Relaxed structures: Sr0.5Pb0.5HfO3/Ba0.5Pb0.5HfO3 on BiIn0.75Lu0.25O3(001)

Each layer is strained to the substrate's lattice, and an alloy is one ordered cell. In a superlattice, the layers' middles were held while the interfaces relaxed.

Bulk Sr0.5Pb0.5HfO3, strained in its (001) plane, started from a⁻a⁻c⁺ tilts (Sr0.5Pb0.5HfO3), relaxed in r2SCAN:
{"group": "P2_1/m", "cell": {"a": 5.815, "b": 8.174, "c": 5.815, "beta": 90.0}, "sites": [["Hf", "2a", 0, 0, 0], ["Hf", "2d", 0.5, 0, 0.5], ["O", "2e", 0.069, 0.75, 0.0111], ["O", "2e", 0.4329, 0.75, 0.508], ["O", "4f", 0.2259, 0.0404, 0.2744], ["O", "4f", 0.2816, 0.0325, 0.7813], ["Pb", "2e", 0.0103, 0.25, 0.5118], ["Sr", "2e", 0.4959, 0.25, 0.0212]]}

Bulk Sr0.5Pb0.5HfO3, strained in its (001) plane, started from a⁻a⁻c⁻ tilts (Sr0.5Pb0.5HfO3), relaxed in r2SCAN:
{"group": "P2/c", "cell": {"a": 5.815, "b": 5.815, "c": 8.156, "beta": 90.01}, "sites": [["Hf", "2a", 0, 0, 0], ["Hf", "2b", 0.5, 0.5, 0], ["O", "2e", 0, 0.0752, 0.75], ["O", "2f", 0.5, 0.4292, 0.75], ["O", "4g", 0.2464, 0.2538, 0.0414], ["O", "4g", 0.247, 0.2532, 0.4586], ["Pb", "2f", 0.5, 0.0194, 0.25], ["Sr", "2e", 0, 0.4937, 0.25]]}

A superlattice of the two layers (5 Ba, 24 Hf, 72 O, 12 Pb and 7 Sr atoms), relaxed in r2SCAN:
120
Lattice="5.815 0 0 0 5.815 0 0 0 49.574" pbc="T T T"
Hf 2.938 2.912 0.006
Hf 5.808 5.803 -0.004
O 4.189 1.272 0.093
O 4.542 4.188 0.31
O 0.182 0.196 2.097
Pb 0.079 2.763 2.136
O 2.621 2.821 2.096
Ba 2.94 5.763 2.095
O 4.488 4.226 3.974
O 4.228 1.321 4.142
Hf 2.892 2.905 4.183
O 1.586 4.493 4.227
Hf 0.002 5.809 4.182
O 1.328 1.572 4.409
Ba 2.867 0.043 6.276
O 3.15 3.023 6.276
Pb 5.674 3.05 6.285
O 5.672 5.589 6.278
O 1.322 1.586 8.166
Hf 0 0 8.367
O 4.22 1.313 8.367
Hf 2.908 2.908 8.367
O 1.595 4.502 8.367
O 4.493 4.229 8.567
O 0.124 0.231 10.459
Pb 0.14 2.768 10.459
O 2.676 2.783 10.459
Ba 2.95 5.772 10.459
O 4.493 4.229 12.35
O 4.22 1.313 12.55
Hf 0 0 12.55
Hf 2.908 2.908 12.55
O 1.595 4.502 12.551
O 1.322 1.586 12.751
Ba 2.865 0.043 14.642
O 3.139 3.032 14.642
Pb 5.675 3.047 14.642
O 5.691 5.584 14.642
O 1.326 1.578 16.52
Hf 2.897 2.906 16.74
O 1.594 4.498 16.711
Hf 0.003 5.811 16.742
O 4.226 1.316 16.769
O 4.495 4.223 16.944
O 0.17 0.206 18.834
Pb 0.096 2.765 18.798
O 2.634 2.816 18.834
Ba 2.944 5.764 18.836
O 4.55 4.183 20.628
O 4.181 1.265 20.866
Hf 2.939 2.911 20.931
Hf 5.81 5.807 20.939
O 1.654 4.552 21.092
O 1.313 1.604 21.183
Pb 0.007 2.999 22.945
Sr 2.898 0.09 22.983
O 3.255 2.967 22.979
O 5.481 5.662 22.982
O 1.308 1.603 24.694
O 1.661 4.564 24.824
Hf 0.014 0.001 25.039
Hf 2.899 2.905 25.032
O 4.164 1.254 25.231
O 4.52 4.204 25.363
O 0.383 0.084 27.083
O 2.532 2.929 27.081
Pb 5.767 2.851 27.078
Sr 2.935 5.691 27.07
O 4.507 4.213 28.797
O 4.167 1.262 28.878
Hf 5.813 0.003 29.133
Hf 2.91 2.905 29.131
O 1.641 4.547 29.379
O 1.307 1.601 29.464
Sr 2.882 0.121 31.173
O 3.293 2.867 31.177
Pb 0.059 2.978 31.179
O 5.418 5.746 31.178
O 1.313 1.595 32.896
O 1.638 4.543 32.961
Hf 0 0 33.226
Hf 2.908 2.908 33.226
O 4.177 1.272 33.492
O 4.502 4.22 33.556
O 0.401 0.065 35.27
Pb 5.755 2.839 35.27
O 2.518 2.954 35.27
Sr 2.932 5.692 35.27
O 4.177 1.272 37.048
O 4.502 4.22 36.983
Hf 0 0 37.313
Hf 2.908 2.908 37.313
O 1.313 1.595 37.643
O 1.638 4.543 37.579
Sr 2.883 0.123 39.357
O 3.297 2.861 39.357
Pb 0.06 2.976 39.357
O 5.414 5.75 39.357
O 1.31 1.599 41.065
O 1.641 4.546 41.146
Hf 5.813 0 41.398
Hf 2.909 2.906 41.399
O 4.173 1.266 41.659
O 4.504 4.217 41.732
O 0.392 0.088 43.442
Pb 5.76 2.832 43.447
O 2.527 2.932 43.444
Sr 2.932 5.691 43.452
O 4.52 4.203 45.157
O 4.168 1.256 45.271
Hf 2.899 2.906 45.488
Hf 0.01 5.808 45.482
O 1.664 4.565 45.707
O 1.306 1.604 45.827
Sr 2.895 0.1 47.534
O 3.26 2.94 47.535
O 5.468 5.689 47.533
Pb 0.022 2.969 47.571
O 1.317 1.598 49.318
O 1.651 4.547 49.404
